Relaxed crystal structures

LaNpF6 (Amm2), relaxed in r2SCAN:
{"group": "Amm2", "cell": {"a": 7.301, "b": 4.104, "c": 7.239}, "sites": [["La", "2a", 0, 0, 0], ["Np", "2b", 0.5, 0, 0.3467], ["F", "2a", 0, 0, 0.6691], ["F", "2b", 0.5, 0, 0.6766], ["F", "4c", 0.1715, 0, 0.3378], ["F", "4c", 0.3316, 0, 0.0061]]}

Rb2NpF6 (Cmcm), relaxed in r2SCAN:
{"group": "Cmcm", "cell": {"a": 6.933, "b": 12.026, "c": 7.535}, "sites": [["Np", "4c", 0, 0.0458, 0.25], ["Rb", "8f", 0, 0.6577, -0.0004], ["F", "8f", 0, 0.1027, 0.5467], ["F", "8g", 0.1918, 0.1966, 0.25], ["F", "8g", 0.2984, -0.0129, 0.25]]}

KLaF4 (R-3m), relaxed in r2SCAN:
{"group": "R-3m", "cell": {"a": 4.214, "c": 20.887}, "sites": [["La", "3a", 0, 0, 0], ["K", "3b", 0, 0, 0.5], ["F", "6c", 0, 0, 0.1092], ["F", "6c", 0, 0, 0.3593]]}

K3LaF6 (P-3m1), relaxed in r2SCAN:
{"group": "P-3m1", "cell": {"a": 4.108, "c": 25.272}, "sites": [["La", "2c", 0, 0, 0.0927], ["K", "2d", "1/3", "2/3", 0.2322], ["K", "2c", 0, 0, 0.3398], ["K", "2d", "2/3", "1/3", 0.4466], ["F", "1a", 0, 0, 0], ["F", "2d", "2/3", "1/3", 0.071], ["F", "2d", "1/3", "2/3", 0.1172], ["F", "2c", 0, 0, 0.1829], ["F", "2d", "2/3", "1/3", 0.2862], ["F", "2d", "1/3", "2/3", 0.3932], ["F", "1b", 0, 0, 0.5]]}

Rb3LaF6 (P-3m1), relaxed in r2SCAN:
{"group": "P-3m1", "cell": {"a": 4.169, "c": 27.454}, "sites": [["La", "2c", 0, 0, 0.0852], ["Rb", "2d", "1/3", "2/3", 0.2202], ["Rb", "2c", 0, 0, 0.3322], ["Rb", "2d", "2/3", "1/3", 0.4441], ["F", "1a", 0, 0, 0], ["F", "2d", "2/3", "1/3", 0.0672], ["F", "2d", "1/3", "2/3", 0.1061], ["F", "2c", 0, 0, 0.1682], ["F", "2d", "2/3", "1/3", 0.2762], ["F", "2d", "1/3", "2/3", 0.3881], ["F", "1b", 0, 0, 0.5]]}

CsNpF6 (R-3), relaxed in r2SCAN:
{"group": "R-3", "cell": {"a": 8.015, "c": 8.286}, "sites": [["Np", "3a", 0, 0, 0], ["Cs", "3b", 0, 0, 0.5], ["F", "18f", 0.1804, 0.2269, 0.1486]]}

Cs2Np2F13 (P-3), relaxed in r2SCAN:
{"group": "P-3", "cell": {"a": 5.04, "c": 14.948}, "sites": [["Cs", "2d", "1/3", "2/3", 0.0969], ["Np", "2d", "2/3", "1/3", 0.3398], ["F", "1a", 0, 0, 0], ["F", "6g", 0.9793, 0.3258, 0.2527], ["F", "6g", 0.3397, 0.3374, 0.4146]]}

Rb3LaF6 (P-3m1), relaxed in r2SCAN:
{"group": "P-3m1", "cell": {"a": 4.192, "c": 13.506}, "sites": [["La", "1a", 0, 0, 0], ["Rb", "2d", "1/3", "2/3", 0.2741], ["Rb", "1b", 0, 0, 0.5], ["F", "2d", "1/3", "2/3", 0.0405], ["F", "2c", 0, 0, 0.1695], ["F", "2d", "2/3", "1/3", 0.3871]]}
